Monoclinic Sr2Sb2O2Te3 from first principles

This crystal was modelled from Sr2Bi2O2Te3 (C2/m; itself a constructed crystal) by replacing Bi by Sb.

VASP relaxed the cell in HSE06, with PBE PAW potentials (O, Sr_sv, Sb_GW, Te_GW), a 520 eV cutoff, Gaussian smearing of 0.02 eV, 25% exact exchange screened at 0.2 1/Å, and energies, forces and stresses corrected to twice the k-points along each axis by r2SCAN's change. A copy was also relaxed with r2SCAN (VASP) and the machine-learned potential MACE-MPA-0+D3(BJ).

Computing times, on virtual CPUs of a shared AMD EPYC server
Method | k-points | One run
HSE06 (VASP) | 3×3×3 | 6.5 min on 16 CPUs
r2SCAN (VASP) | 6×6×6 | 3.6 min on 6 CPUs
LAK (VASP) | 6×6×6 | 13 min on 2 CPUs
TASK (VASP) | 6×6×6 | 7.3 min on 2 CPUs
ωB97X (VASP) | 3×3×3 | 5.3 min on 12 CPUs
MACE-MPA-0+D3(BJ) | n/a | under 1 s on 1 CPU
One run is the wall time to compute the 9-atom cell from scratch, at fixed geometry with those k-points, plus any analysis of its bands, orbitals and charges, which differs between methods. Semilocal runs correct the energies, forces and stresses of HSE06 (VASP) for a coarse k-mesh, and a single run's time leaves them out.

Spin-orbit coupling is left out of the properties listed below, though the crystal holds Sb and Te. The HSE06 k-mesh is coarse, which can put its gap about 0.1 eV off.

The crystal is monoclinic (C2/m). Its primitive cell in extended XYZ format, in Å:
9
Lattice="0 -4.2243 0 -7.1082 2.1121 0.0738 -2.0347 2.1121 -8.2247" pbc="T T T"
O -0.886 -2.112 -2.885
O -8.257 2.112 -5.266
Sr -2.424 -2.112 -4.874
Sr -6.719 2.112 -3.277
Te 0 0 0
Te -5.377 0 -5.85
Te -3.766 0 -2.301
Sb -1.93 -2.112 -1.198
Sb -7.213 2.112 -6.953

At 0 K, MACE-MPA-0+D3(BJ) finds no imaginary vibration in a supercell of 18 atoms.

Property | Method and value
Band gap (eV) | HSE06 gives 0.70, r2SCAN gives 0.48
Formation energy (eV/atom) | HSE06 gives −1.431, r2SCAN gives −1.530, MACE-MPA-0+D3(BJ) gives −1.476
Volume per atom (Å³) | HSE06 gives 27.51, r2SCAN gives 27.67, MACE-MPA-0+D3(BJ) gives 26.31
Bulk modulus (GPa) | MACE-MPA-0+D3(BJ) gives 39

In HSE06 the gap is indirect. ωB97X typically makes a semiconductor's gap 4.2 eV too wide. The hybrid ωB97X in the program VASP disagrees on the band gap, giving 4.92 eV.